Relaxed crystal structures

Sc2RhBr2 (P-3m1), relaxed in r2SCAN+rVV10:
{"group": "P-3m1", "cell": {"a": 3.676, "c": 9.896}, "sites": [["Rh", "1a", 0, 0, 0], ["Sc", "2d", "1/3", "2/3", 0.1559], ["Br", "2d", "2/3", "1/3", 0.3369]]}

Sc2RhBr2 (I4/mmm), relaxed in r2SCAN+rVV10:
{"group": "I4/mmm", "cell": {"a": 3.313, "c": 19.275}, "sites": [["Rh", "2a", 0, 0, 0], ["Sc", "4e", 0, 0, 0.4185], ["Br", "4e", 0, 0, 0.1697]]}

ScSiH (Cmcm), relaxed in r2SCAN+rVV10:
{"group": "Cmcm", "cell": {"a": 3.708, "b": 10.827, "c": 3.695}, "sites": [["Sc", "4c", 0, 0.1505, 0.25], ["Si", "4c", 0, 0.4362, 0.25], ["H", "4c", 0, 0.746, 0.25]]}

Sc2RhO2 (I4/mmm), relaxed in r2SCAN+rVV10:
{"group": "I4/mmm", "cell": {"a": 3.537, "c": 11.263}, "sites": [["Rh", "2a", 0, 0, 0], ["Sc", "4e", 0, 0, 0.3416], ["O", "4d", 0, 0.5, 0.25]]}

Sc2RhH2 (I4/mmm), relaxed in r2SCAN+rVV10:
{"group": "I4/mmm", "cell": {"a": 3.191, "c": 11.688}, "sites": [["Rh", "2a", 0, 0, 0], ["Sc", "4e", 0, 0, 0.3589], ["H", "4d", 0, 0.5, 0.25]]}

CsRh2Si2 (I4/mmm), relaxed in r2SCAN+rVV10:
{"group": "I4/mmm", "cell": {"a": 4.083, "c": 14.256}, "sites": [["Cs", "2a", 0, 0, 0], ["Rh", "4d", 0, 0.5, 0.25], ["Si", "4e", 0, 0, 0.3285]]}

Sc2RhO2 (I4/mmm), relaxed in PBEsol:
{"group": "I4/mmm", "cell": {"a": 3.5, "c": 11.388}, "sites": [["Rh", "2a", 0, 0, 0], ["Sc", "4e", 0, 0, 0.3414], ["O", "4d", 0, 0.5, 0.25]]}
